Relaxed structures from a DFT study of Sn on Ga's site at the I1 stacking fault on (0001) in GaN (P63mc)

They can include metastable forms and reference structures, such as a clean host or a free molecule. Learned potentials proposed many of the starting structures, and made any amorphous part.

A guest at one site (Ga107N108Sn, charge +1), relaxed in r2SCAN:
216
Lattice="9.551 -5.5143 0 0 11.0286 0 -1.5918 0.9191 23.3344" pbc="T T T"
Ga 1.591 2.757 -0.002
N 4.775 -2.758 1.948
N 6.367 0 1.948
N 7.959 2.757 1.948
N 6.367 5.514 1.948
N 1.591 8.271 1.948
N 7.959 -2.758 1.952
N -0.001 0 1.952
N 3.183 0 1.952
N 1.591 2.757 1.954
N 4.774 2.756 1.951
N 0 5.514 1.952
N 3.182 5.514 1.952
Ga 4.776 -0.92 2.58
Ga 7.958 -0.919 2.58
Ga 0 1.838 2.585
Ga 3.183 1.838 2.585
Ga 6.368 1.837 2.58
Ga 1.591 4.595 2.585
Ga 4.776 4.595 2.58
Ga 7.958 4.594 2.58
Ga 0 7.353 2.58
Ga 3.183 7.353 2.58
Ga 6.366 7.351 2.58
Ga 1.591 10.108 2.58
N 4.777 -0.92 4.537
N 7.957 -0.918 4.536
N 0 1.838 4.548
N 3.183 1.838 4.548
N 6.369 1.837 4.537
N 1.591 4.595 4.548
N 4.777 4.596 4.536
N 7.957 4.594 4.537
N 0 7.354 4.537
N 3.183 7.354 4.537
N 6.365 7.351 4.537
N 1.591 10.107 4.536
Ga 4.775 -2.758 5.167
Ga 7.952 -2.755 5.162
Ga 3.184 -0.008 5.162
Ga 6.366 0 5.169
Ga 1.591 2.757 5.172
Ga 4.782 2.76 5.162
Ga 7.959 2.757 5.167
Ga -0.006 5.518 5.162
Ga 3.189 5.518 5.162
Ga 6.368 5.514 5.169
Ga 1.591 8.27 5.169
Ga -0.001 11.021 5.162
N 4.775 -2.758 7.125
N 7.948 -2.754 7.123
N 3.185 -0.011 7.123
N 6.367 -0.001 7.129
N 4.786 2.76 7.123
N 7.959 2.757 7.125
N -0.009 5.521 7.123
N 3.191 5.521 7.123
N 6.367 5.514 7.128
N 1.591 8.271 7.128
N -0.003 11.017 7.123
N 1.591 2.757 7.158
Ga -0.026 1.823 7.715
Ga 3.209 1.823 7.715
Ga 1.591 4.625 7.715
Ga 4.781 -0.925 7.759
Ga 7.957 -0.918 7.76
Ga 6.375 1.835 7.759
Ga 4.777 4.596 7.76
Ga 7.953 4.59 7.759
Ga 6.359 7.35 7.759
Ga -0.002 7.36 7.759
Ga 3.185 7.36 7.759
Ga 1.591 10.107 7.76
N 1.591 -0.914 9.721
N 4.789 -0.929 9.718
N 7.963 -0.922 9.721
N -0.082 1.791 9.692
N 3.265 1.791 9.692
N 6.382 1.83 9.718
N 4.771 4.592 9.721
N 7.945 4.585 9.718
N 1.591 4.69 9.692
N 6.352 7.345 9.718
N -0.002 7.369 9.718
N 3.184 7.369 9.718
Ga 4.775 -2.757 10.366
Ga 7.906 -2.75 10.37
Ga 3.203 -0.05 10.37
Ga 6.368 -0.001 10.365
Sn 1.592 2.757 10.353
Ga 4.829 2.764 10.37
Ga 7.959 2.757 10.366
Ga 6.366 5.513 10.365
Ga -0.034 5.557 10.37
Ga 3.216 5.557 10.37
Ga 1.591 8.273 10.365
Ga -0.021 10.978 10.37
N 4.775 -2.757 12.317
N 7.958 -2.757 12.318
N 3.183 -0.001 12.318
N 6.367 0 12.317
N 4.776 2.757 12.318
N 7.959 2.757 12.317
N -0.001 5.515 12.318
N 3.184 5.515 12.318
N 6.367 5.514 12.317
N 1.591 8.271 12.317
N -0.001 11.027 12.318
N 1.591 2.757 12.407
Ga 6.36 -1.836 12.973
Ga 1.591 0.879 13.004
Ga 4.778 0.917 12.972
Ga 7.953 0.923 12.973
Ga -0.034 3.695 13.004
Ga 3.217 3.695 13.005
Ga 6.374 3.678 12.973
Ga 1.591 6.436 12.972
Ga 4.781 6.437 12.973
Ga 7.956 6.431 12.972
Ga -0.002 9.183 12.973
Ga 3.184 9.183 12.973
N 7.959 -4.595 14.917
N 3.183 -1.839 14.917
N 6.367 -1.839 14.917
N 1.591 0.914 14.933
N 4.775 0.919 14.917
N 7.959 0.919 14.917
N -0.005 3.678 14.933
N 3.187 3.678 14.933
N 6.367 3.676 14.917
N 1.591 6.432 14.917
N 4.775 6.433 14.917
N -0.001 9.19 14.917
Ga 4.775 -2.758 15.566
Ga 7.953 -2.76 15.573
Ga 3.188 -0.004 15.573
Ga 6.367 -0.001 15.566
Ga 1.591 2.757 15.571
Ga 4.781 2.754 15.573
Ga 7.959 2.757 15.566
Ga -0.001 5.52 15.573
Ga 3.184 5.52 15.573
Ga 6.366 5.514 15.566
Ga 1.591 8.272 15.566
Ga -0.006 11.025 15.573
N 4.775 -2.758 17.511
N 7.958 -2.758 17.515
N 3.185 -0.001 17.515
N 6.367 -0.001 17.511
N 1.591 2.757 17.513
N 4.776 2.756 17.515
N 7.959 2.757 17.511
N 0 5.515 17.515
N 3.183 5.515 17.515
N 6.367 5.514 17.511
N 1.591 8.271 17.511
N -0.002 11.028 17.515
Ga 6.366 -1.838 18.157
Ga 1.591 0.918 18.157
Ga 4.776 0.918 18.159
Ga 7.958 0.919 18.157
Ga -0.001 3.676 18.157
Ga 3.184 3.676 18.157
Ga 6.368 3.676 18.157
Ga 1.591 6.434 18.159
Ga 4.776 6.433 18.157
Ga 7.958 6.432 18.159
Ga -0.001 9.189 18.157
Ga 3.183 9.189 18.157
N 7.959 -4.596 20.105
N 6.367 -1.838 20.104
N 1.591 0.919 20.104
N 4.775 0.918 20.105
N 7.959 0.918 20.104
N -0.001 3.676 20.104
N 3.183 3.676 20.104
N 6.367 3.676 20.104
N 1.591 6.433 20.105
N 4.775 6.433 20.104
N 0 9.19 20.104
N 3.183 9.19 20.104
Ga 4.775 -2.758 20.744
Ga 7.959 -2.757 20.745
Ga 0 0 20.744
Ga 3.183 -0.001 20.744
Ga 6.367 -0.001 20.745
Ga 1.591 2.757 20.745
Ga 4.775 2.757 20.744
Ga 7.959 2.756 20.744
Ga -0.001 5.514 20.745
Ga 3.183 5.514 20.744
Ga 6.367 5.514 20.744
Ga 1.591 8.271 20.744
N 4.776 -2.757 22.695
N 7.959 -2.757 22.696
N 0 0 22.695
N 3.183 0 22.694
N 6.367 -0.001 22.696
N 1.591 2.757 22.696
N 4.775 2.757 22.694
N 7.959 2.756 22.695
N 0 5.513 22.696
N 3.183 5.514 22.695
N 6.367 5.514 22.695
N 1.591 8.271 22.695
Ga 3.183 -1.839 23.329
Ga 6.367 -1.839 23.331
Ga -1.592 0.919 23.331
Ga 1.591 0.919 23.331
Ga 4.775 0.919 23.329
Ga 3.183 3.675 23.331
Ga 6.367 3.676 23.329
Ga -1.592 6.433 23.331
Ga 1.591 6.433 23.331
Ga 4.775 6.433 23.329
Ga 0 9.19 23.329

A guest at one site (Ga107N108Sn, charge +1), relaxed in r2SCAN:
216
Lattice="9.551 -5.5143 0 0 11.0286 0 -1.5918 0.9191 23.3344" pbc="T T T"
Ga 4.776 -2.757 0.002
Ga 7.959 -2.757 0.002
Ga 0 0 0.002
Ga 3.184 0 0.002
Ga 6.368 0 0.002
Ga 1.592 2.757 0.002
Ga 4.775 2.757 0.002
Ga 7.959 2.757 0.002
Ga 0 5.514 0.002
Ga 3.184 5.514 0.002
Ga 6.368 5.514 0.002
Ga 1.592 8.271 0.002
N 4.776 -2.757 1.952
N 7.96 -2.758 1.953
N 0 0 1.953
N 3.184 0 1.953
N 6.368 0 1.952
N 1.592 2.757 1.953
N 4.775 2.757 1.952
N 7.959 2.757 1.952
N 0 5.514 1.952
N 3.184 5.514 1.952
N 6.368 5.514 1.952
N 1.592 8.272 1.952
Ga 6.368 -3.676 2.587
Ga 1.592 -0.919 2.588
Ga 4.776 -0.919 2.588
Ga 7.96 -0.919 2.587
Ga 0 1.838 2.589
Ga 3.184 1.838 2.588
Ga 6.367 1.838 2.587
Ga 1.592 4.595 2.588
Ga 4.776 4.595 2.587
Ga 7.959 4.595 2.588
Ga 0 7.352 2.587
Ga 3.184 7.352 2.587
N 6.368 -3.677 4.541
N 1.592 -0.919 4.544
N 4.776 -0.919 4.542
N 7.96 -0.919 4.541
N 0 1.838 4.544
N 3.184 1.838 4.544
N 6.367 1.838 4.54
N 1.592 4.596 4.543
N 4.775 4.595 4.541
N 7.959 4.595 4.543
N 0 7.353 4.541
N 3.184 7.353 4.54
Ga 7.958 -2.757 5.173
Ga -0.001 -0.001 5.173
Ga 3.185 -0.001 5.173
Ga 6.369 0 5.172
Ga 1.592 2.758 5.173
Ga 4.777 2.757 5.173
Ga 7.959 2.755 5.172
Ga -0.001 5.515 5.172
Ga 3.185 5.515 5.172
Ga 6.366 5.514 5.172
Ga 1.592 8.27 5.173
Ga 4.776 8.27 5.172
N 7.959 -2.757 7.131
N 3.186 -0.001 7.134
N 6.371 0 7.128
N 1.592 2.76 7.134
N 4.777 2.757 7.131
N 7.958 2.754 7.128
N -0.002 5.517 7.129
N 3.186 5.517 7.128
N 6.364 5.514 7.129
N 1.592 8.27 7.131
N 4.777 8.268 7.128
N -0.002 11.027 7.134
Ga 4.784 -0.924 7.75
Ga 7.961 -0.919 7.761
Ga -0.002 1.839 7.753
Ga 3.186 1.839 7.753
Ga 6.367 1.836 7.761
Ga 1.592 4.605 7.75
Ga 4.774 4.595 7.761
Ga 7.951 4.59 7.75
Ga -0.001 7.354 7.761
Ga 3.185 7.354 7.761
Ga 6.368 7.35 7.761
Ga 1.592 10.106 7.753
N 1.592 -0.918 9.721
N 4.791 -0.928 9.71
N 7.965 -0.921 9.722
N 0.001 1.837 9.721
N 3.183 1.837 9.721
N 6.363 1.834 9.722
N 1.592 4.613 9.71
N 4.77 4.593 9.722
N 7.944 4.586 9.71
N 6.372 7.348 9.722
N -0.001 7.358 9.722
N 3.185 7.358 9.722
Ga 3.205 -0.012 10.299
Ga 6.375 -0.003 10.35
Ga 1.592 2.781 10.299
Ga 7.953 2.752 10.35
Ga -0.001 5.522 10.35
Ga 3.185 5.522 10.35
Ga 6.36 5.511 10.35
Ga 4.782 8.266 10.35
Ga -0.021 11.016 10.299
Ga 7.958 -2.757 10.353
Ga 4.777 2.758 10.353
Ga 1.592 8.27 10.353
N 4.791 -2.766 12.31
N 7.965 -2.761 12.317
N 3.264 -0.046 12.279
N 6.383 -0.009 12.31
N 7.944 2.748 12.31
N 1.592 2.849 12.279
N 4.77 2.754 12.317
N 0 5.532 12.31
N 3.184 5.532 12.31
N 6.352 5.505 12.31
N 1.592 8.278 12.317
N -0.08 10.982 12.279
Ga 6.37 -1.84 12.963
Sn 1.592 0.919 12.955
Ga 4.828 0.924 12.966
Ga 7.959 0.919 12.961
Ga -0.03 3.719 12.966
Ga 3.214 3.719 12.966
Ga 6.365 3.674 12.963
Ga 1.592 6.436 12.963
Ga 4.776 6.433 12.961
Ga 7.907 6.438 12.966
Ga -0.022 9.143 12.966
Ga 3.206 9.143 12.966
N 3.185 -1.838 14.913
N 6.369 -1.839 14.913
N 4.776 0.917 14.913
N 7.959 0.919 14.911
N 0.001 3.677 14.913
N 3.183 3.677 14.913
N 6.366 3.675 14.913
N 1.592 6.435 14.913
N 4.776 6.433 14.911
N 7.959 6.432 14.913
N -0.001 9.191 14.913
N 1.592 0.919 15.005
Ga 4.782 -2.762 15.565
Ga 7.958 -2.757 15.566
Ga 3.218 -0.02 15.599
Ga 6.374 -0.003 15.565
Ga 1.592 2.797 15.599
Ga 4.777 2.758 15.566
Ga 7.953 2.753 15.565
Ga -0.001 5.521 15.565
Ga 3.185 5.521 15.565
Ga 6.361 5.511 15.565
Ga 1.592 8.27 15.566
Ga -0.034 11.008 15.599
N 4.776 -2.758 17.509
N 7.96 -2.758 17.51
N 3.188 -0.003 17.526
N 6.368 0 17.509
N 1.592 2.762 17.526
N 4.775 2.756 17.51
N 7.959 2.757 17.509
N 0 5.514 17.509
N 3.184 5.514 17.509
N 6.367 5.514 17.509
N 1.592 8.272 17.51
N -0.004 11.026 17.526
Ga 6.367 -1.838 18.158
Ga 1.592 0.919 18.165
Ga 4.782 0.921 18.166
Ga 7.959 0.919 18.158
Ga -0.005 3.68 18.166
Ga 3.189 3.68 18.166
Ga 6.368 3.676 18.158
Ga 1.592 6.433 18.158
Ga 4.776 6.433 18.158
Ga 7.953 6.436 18.166
Ga -0.001 9.184 18.166
Ga 3.185 9.184 18.166
N 7.958 -4.595 20.108
N 6.367 -1.838 20.103
N 1.592 0.919 20.106
N 4.777 0.92 20.108
N 7.959 0.919 20.103
N -0.001 3.677 20.108
N 3.185 3.677 20.108
N 6.368 3.676 20.103
N 1.592 6.433 20.103
N 4.776 6.433 20.103
N 0 9.189 20.108
N 3.184 9.189 20.108
Ga 4.777 -2.758 20.749
Ga -0.001 0 20.75
Ga 3.184 -0.001 20.75
Ga 6.369 -0.001 20.749
Ga 1.592 2.758 20.75
Ga 7.958 2.756 20.749
Ga 0 5.515 20.749
Ga 3.184 5.515 20.749
Ga 6.366 5.514 20.749
Ga 7.958 -2.757 20.751
Ga 4.777 2.758 20.751
Ga 1.592 8.27 20.751
N 4.776 -2.757 22.696
N 7.959 -2.757 22.698
N 0 0 22.697
N 3.184 0 22.696
N 6.368 0 22.696
N 1.592 2.757 22.697
N 4.776 2.757 22.697
N 7.959 2.757 22.696
N 0 5.514 22.696
N 3.184 5.515 22.696
N 6.367 5.514 22.696
N 1.592 8.271 22.697

A guest at one site (Ga107N108Sn, charge +1), relaxed in r2SCAN:
216
Lattice="9.551 -5.5143 0 0 11.0286 0 -1.5918 0.9191 23.3344" pbc="T T T"
N 7.958 -2.756 1.944
N 6.369 -0.001 1.943
N 7.961 2.758 1.944
N -0.002 5.515 1.944
N 3.184 5.516 1.943
N 6.369 5.515 1.944
N 1.592 8.269 1.944
N 4.775 8.269 1.944
N -0.002 11.028 1.943
N 3.184 0 1.954
N 1.592 2.757 1.954
N 4.776 2.757 1.954
Ga 6.367 -3.676 2.574
Ga 4.781 -0.923 2.569
Ga 7.96 -0.919 2.576
Ga -0.007 1.835 2.569
Ga 3.184 1.838 2.578
Ga 6.374 1.835 2.569
Ga 1.591 4.603 2.569
Ga 4.776 4.602 2.569
Ga 7.959 4.595 2.576
Ga 0 7.352 2.574
Ga 3.184 7.353 2.576
Ga 1.586 10.105 2.569
N 6.367 -3.676 4.532
N 4.784 -0.927 4.53
N 7.958 -0.919 4.536
N -0.011 1.835 4.53
N 6.378 1.835 4.53
N 1.59 4.606 4.53
N 4.778 4.606 4.53
N 7.96 4.596 4.536
N 0 7.352 4.532
N 3.184 7.352 4.536
N 1.583 10.102 4.53
N 3.184 1.838 4.563
Ga 3.184 -0.029 5.121
Ga 1.566 2.772 5.121
Ga 4.801 2.772 5.121
Ga 7.952 -2.755 5.166
Ga 6.369 -0.001 5.168
Ga 7.967 2.76 5.166
Ga -0.006 5.52 5.166
Ga 3.184 5.516 5.168
Ga 6.373 5.52 5.166
Ga 1.59 8.263 5.166
Ga 4.777 8.263 5.166
Ga -0.002 11.028 5.168
N 7.943 -2.749 7.125
N 3.183 -0.094 7.097
N 0.006 0.003 7.13
N 6.361 0.003 7.13
N 1.51 2.804 7.097
N 4.856 2.804 7.097
N 7.975 2.765 7.125
N -0.015 5.524 7.125
N 3.184 5.507 7.13
N 6.382 5.524 7.125
N 1.591 8.254 7.125
N 4.776 8.254 7.125
Ga 6.367 -3.676 7.774
Ga 4.806 -0.962 7.779
Ga 7.956 -0.918 7.773
Ga -0.053 1.833 7.779
Sn 3.183 1.838 7.762
Ga 6.42 1.833 7.779
Ga 1.569 4.643 7.779
Ga 4.798 4.643 7.779
Ga 7.962 4.597 7.774
Ga 3.184 7.349 7.774
Ga 0 7.352 7.774
Ga 1.561 10.066 7.779
N 6.367 -3.676 9.725
N 1.593 -0.921 9.726
N 4.775 -0.921 9.726
N 7.957 -0.918 9.724
N -0.001 1.839 9.726
N 6.368 1.84 9.726
N 1.59 4.595 9.725
N 4.777 4.595 9.726
N 7.961 4.596 9.724
N 3.184 7.35 9.724
N 0 7.352 9.724
N 3.184 1.838 9.815
Ga 7.952 -2.753 10.376
Ga 3.184 -0.04 10.409
Ga 6.369 -0.001 10.376
Ga 1.558 2.777 10.409
Ga 4.81 2.777 10.41
Ga 7.966 2.761 10.376
Ga -0.007 5.518 10.376
Ga 3.184 5.516 10.376
Ga 6.374 5.518 10.376
Ga 1.592 8.263 10.376
Ga 4.776 8.263 10.376
Ga -0.001 11.028 10.376
N 7.959 -2.756 12.321
N 0.001 0.001 12.321
N 3.184 -0.005 12.338
N 6.366 0.001 12.321
N 1.588 2.76 12.338
N 4.78 2.76 12.339
N 7.96 2.758 12.321
N -0.001 5.514 12.321
N 3.184 5.513 12.321
N 6.369 5.514 12.321
N 1.592 8.27 12.321
N 4.775 8.27 12.321
Ga 7.96 -4.594 12.972
Ga 6.366 -1.838 12.972
Ga 1.589 0.917 12.98
Ga 4.779 0.917 12.981
Ga 7.959 0.92 12.972
Ga -0.008 3.681 12.981
Ga 3.184 3.68 12.981
Ga 6.375 3.681 12.981
Ga 1.591 6.432 12.972
Ga 4.777 6.432 12.972
Ga 0.002 9.19 12.972
Ga 3.184 9.182 12.981
N 7.96 -4.595 14.917
N 6.367 -1.838 14.917
N 1.592 0.919 14.922
N 4.776 0.919 14.922
N 7.959 0.919 14.917
N -0.001 3.677 14.923
N 3.184 3.676 14.922
N 6.369 3.677 14.923
N 1.592 6.433 14.917
N 4.776 6.433 14.917
N 0.001 9.191 14.917
N 3.184 9.189 14.923
Ga 4.777 -2.758 15.564
Ga 7.958 -2.757 15.564
Ga -0.001 0 15.564
Ga 3.184 -0.001 15.565
Ga 6.368 -0.001 15.564
Ga 1.591 2.758 15.565
Ga 4.776 2.758 15.565
Ga 7.961 2.757 15.564
Ga 0 5.516 15.564
Ga 3.184 5.515 15.564
Ga 6.368 5.516 15.564
Ga 1.591 8.27 15.564
N 4.776 -2.757 17.511
N 7.959 -2.757 17.511
N 0 0 17.511
N 3.184 0 17.512
N 6.368 0 17.511
N 1.592 2.757 17.512
N 4.776 2.757 17.511
N 7.96 2.757 17.511
N 0 5.515 17.511
N 3.184 5.514 17.511
N 6.368 5.515 17.511
N 1.592 8.271 17.511
Ga 7.96 -4.595 18.151
Ga 3.184 -1.838 18.15
Ga 6.368 -1.838 18.151
Ga 1.592 0.919 18.151
Ga 4.776 0.919 18.151
Ga 7.96 0.919 18.151
Ga 0 3.676 18.151
Ga 3.184 3.676 18.151
Ga 6.368 3.676 18.15
Ga 1.592 6.433 18.151
Ga 4.776 6.433 18.151
Ga 0 9.191 18.151
N 7.96 -4.595 20.102
N 3.184 -1.838 20.101
N 6.368 -1.838 20.101
N 1.592 0.92 20.102
N 4.775 0.919 20.102
N 7.96 0.919 20.101
N 0 3.676 20.102
N 3.183 3.676 20.102
N 6.367 3.676 20.101
N 1.592 6.433 20.102
N 4.775 6.433 20.101
N 0 9.191 20.101
Ga 4.776 -2.757 20.736
Ga 7.96 -2.757 20.738
Ga 0.001 0 20.738
Ga 3.183 0 20.738
Ga 6.368 0 20.736
Ga 1.592 2.757 20.739
Ga 4.775 2.758 20.737
Ga 7.959 2.757 20.736
Ga 0 5.514 20.738
Ga 3.184 5.514 20.738
Ga 6.367 5.514 20.736
Ga 1.592 8.272 20.736
N 4.776 -2.757 22.69
N 7.96 -2.756 22.693
N 0.001 0 22.693
N 3.183 0 22.693
N 6.367 0 22.689
N 1.592 2.757 22.695
N 4.775 2.758 22.693
N 7.959 2.757 22.69
N 0 5.514 22.693
N 3.184 5.513 22.693
N 6.368 5.514 22.689
N 1.592 8.271 22.689
Ga 7.958 -4.596 23.321
Ga 6.366 -1.837 23.321
Ga 1.592 0.919 23.326
Ga 4.776 0.919 23.321
Ga 7.958 0.92 23.321
Ga 0 3.676 23.326
Ga 3.184 3.676 23.326
Ga 6.368 3.677 23.321
Ga 1.592 6.434 23.321
Ga 4.777 6.434 23.321
Ga 0 9.189 23.321
Ga 3.184 9.189 23.321

A guest at one site (Ga107N108Sn, charge +1), relaxed in r2SCAN:
216
Lattice="9.551 -5.5143 0 0 11.0286 0 -1.5918 0.9191 23.3344" pbc="T T T"
Ga 7.959 -2.757 0.007
Ga 3.184 -0.001 0.008
Ga 6.369 -0.001 0.009
Ga 1.592 2.757 0.008
Ga 4.777 2.757 0.008
Ga 7.961 2.757 0.007
Ga -0.001 5.515 0.007
Ga 3.184 5.515 0.009
Ga 6.369 5.515 0.008
Ga 1.592 8.27 0.007
Ga 4.776 8.27 0.007
Ga -0.001 11.028 0.009
N 4.776 -2.758 1.954
N 7.96 -2.757 1.954
N 0 0 1.955
N 3.184 0 1.954
N 6.368 0 1.955
N 1.592 2.757 1.955
N 4.776 2.757 1.954
N 7.96 2.757 1.954
N 0 5.514 1.954
N 3.184 5.514 1.955
N 6.368 5.514 1.955
N 1.592 8.271 1.954
Ga 6.368 -3.676 2.594
Ga 1.592 -0.919 2.594
Ga 4.776 -0.919 2.594
Ga 7.96 -0.919 2.595
Ga 0 1.838 2.595
Ga 3.184 1.838 2.595
Ga 6.368 1.838 2.594
Ga 1.592 4.595 2.595
Ga 4.776 4.595 2.594
Ga 7.96 4.595 2.595
Ga 0.001 7.352 2.594
Ga 3.184 7.352 2.595
N 6.368 -3.676 4.545
N 1.592 -0.919 4.545
N 4.776 -0.919 4.544
N 7.96 -0.92 4.545
N 0.001 1.838 4.545
N 3.184 1.838 4.545
N 6.368 1.838 4.544
N 1.592 4.595 4.545
N 4.776 4.595 4.545
N 7.96 4.595 4.545
N 0.001 7.352 4.545
N 3.184 7.352 4.545
Ga 4.776 -2.757 5.179
Ga 7.96 -2.758 5.181
Ga 0 0 5.181
Ga 3.184 0 5.181
Ga 6.368 0 5.179
Ga 1.592 2.757 5.181
Ga 4.776 2.757 5.181
Ga 7.96 2.757 5.179
Ga 0.001 5.514 5.181
Ga 3.184 5.514 5.181
Ga 6.368 5.514 5.179
Ga 1.592 8.272 5.179
N 4.776 -2.757 7.132
N 7.96 -2.758 7.136
N 0 0 7.135
N 3.184 0 7.135
N 6.369 -0.001 7.132
N 1.592 2.757 7.136
N 4.776 2.756 7.135
N 7.96 2.757 7.132
N 0.001 5.514 7.136
N 3.183 5.514 7.135
N 6.367 5.514 7.132
N 1.592 8.272 7.132
Ga 1.592 -0.919 7.765
Ga 4.777 -0.92 7.764
Ga 7.959 -0.919 7.765
Ga 0.001 1.838 7.767
Ga 3.184 1.838 7.767
Ga 6.369 1.837 7.764
Ga 1.592 4.595 7.767
Ga 4.776 4.595 7.765
Ga 7.958 4.595 7.764
Ga 0.001 7.354 7.764
Ga 3.184 7.354 7.764
Ga 6.367 7.351 7.764
N 1.592 -0.919 9.723
N 4.779 -0.92 9.72
N 7.96 -0.919 9.723
N 0.001 1.838 9.729
N 3.184 1.838 9.729
N 6.37 1.836 9.72
N 1.592 4.594 9.729
N 4.776 4.595 9.723
N 7.957 4.594 9.72
N 6.365 7.35 9.72
N 0.001 7.355 9.72
N 3.184 7.355 9.72
Ga 4.776 -2.757 10.349
Ga 7.954 -2.759 10.344
Ga 3.189 -0.005 10.344
Ga 4.782 2.755 10.344
Ga 7.96 2.757 10.349
Ga -0.001 5.52 10.345
Ga 3.186 5.52 10.345
Ga -0.004 11.024 10.345
Ga 6.368 -0.001 10.352
Ga 1.592 2.757 10.352
Ga 6.367 5.514 10.352
Ga 1.592 8.272 10.352
N 4.776 -2.757 12.31
N 7.949 -2.76 12.308
N 3.192 -0.008 12.308
N 6.366 0 12.314
N 1.592 2.757 12.341
N 4.786 2.754 12.308
N 7.96 2.757 12.31
N -0.002 5.524 12.308
N 3.187 5.524 12.308
N 6.369 5.515 12.314
N 1.592 8.27 12.314
N -0.007 11.021 12.308
Ga 6.36 -1.836 12.947
Ga 1.592 0.889 12.904
Ga 4.777 0.918 12.948
Ga 7.953 0.924 12.947
Ga -0.025 3.691 12.903
Ga 3.21 3.691 12.903
Ga 6.376 3.679 12.947
Ga 1.592 6.434 12.948
Ga 4.782 6.438 12.947
Ga 7.958 6.432 12.948
Ga -0.001 9.182 12.947
Ga 3.185 9.182 12.947
N 7.966 -4.592 14.91
N 6.352 -1.831 14.905
N 1.592 0.825 14.879
N 4.77 0.922 14.91
N 7.945 0.928 14.905
N -0.081 3.723 14.879
N 3.265 3.723 14.878
N 6.383 3.684 14.905
N 1.592 6.426 14.91
N 4.791 6.443 14.905
N -0.001 9.172 14.905
N 3.185 9.172 14.905
Sn 1.592 2.757 15.542
Ga 4.776 -2.758 15.554
Ga 7.907 -2.763 15.56
Ga 3.215 -0.044 15.56
Ga 6.365 0.001 15.554
Ga 4.829 2.752 15.56
Ga 7.96 2.757 15.554
Ga 6.37 5.515 15.554
Ga -0.022 5.562 15.56
Ga 3.206 5.562 15.56
Ga 1.592 8.268 15.554
Ga -0.03 10.985 15.56
N 4.776 -2.758 17.504
N 7.959 -2.757 17.506
N 0.001 -0.001 17.506
N 3.184 -0.001 17.506
N 6.366 0.001 17.504
N 4.777 2.758 17.506
N 7.96 2.757 17.504
N -0.001 5.514 17.506
N 3.185 5.514 17.506
N 6.37 5.515 17.504
N 1.592 8.269 17.504
N 1.592 2.757 17.593
Ga 6.361 -1.835 18.158
Ga 1.592 0.879 18.19
Ga 4.778 0.918 18.159
Ga 7.954 0.923 18.158
Ga -0.034 3.695 18.19
Ga 3.218 3.695 18.19
Ga 6.375 3.679 18.158
Ga 1.592 6.435 18.159
Ga 4.782 6.437 18.158
Ga 7.958 6.432 18.159
Ga 0 9.183 18.158
Ga 3.185 9.183 18.158
N 7.96 -4.595 20.103
N 3.184 -1.839 20.102
N 6.368 -1.838 20.102
N 1.592 0.914 20.118
N 4.775 0.919 20.103
N 7.959 0.919 20.102
N -0.004 3.678 20.118
N 3.188 3.678 20.118
N 6.368 3.676 20.102
N 1.592 6.432 20.103
N 4.776 6.433 20.102
N 0 9.19 20.102
Ga 4.776 -2.757 20.75
Ga 7.954 -2.76 20.758
Ga 3.189 -0.004 20.758
Ga 6.368 -0.001 20.751
Ga 1.592 2.757 20.757
Ga 4.782 2.754 20.758
Ga 7.96 2.757 20.75
Ga 0 5.52 20.758
Ga 3.185 5.52 20.758
Ga 6.367 5.514 20.751
Ga 1.592 8.272 20.751
Ga -0.005 11.024 20.758
N 4.776 -2.757 22.696
N 7.959 -2.758 22.7
N 3.185 -0.001 22.7
N 6.368 0 22.696
N 1.592 2.757 22.699
N 4.777 2.756 22.7
N 7.96 2.757 22.696
N 0 5.515 22.7
N 3.184 5.515 22.7
N 6.368 5.514 22.696
N 1.592 8.271 22.696
N -0.001 11.028 22.7
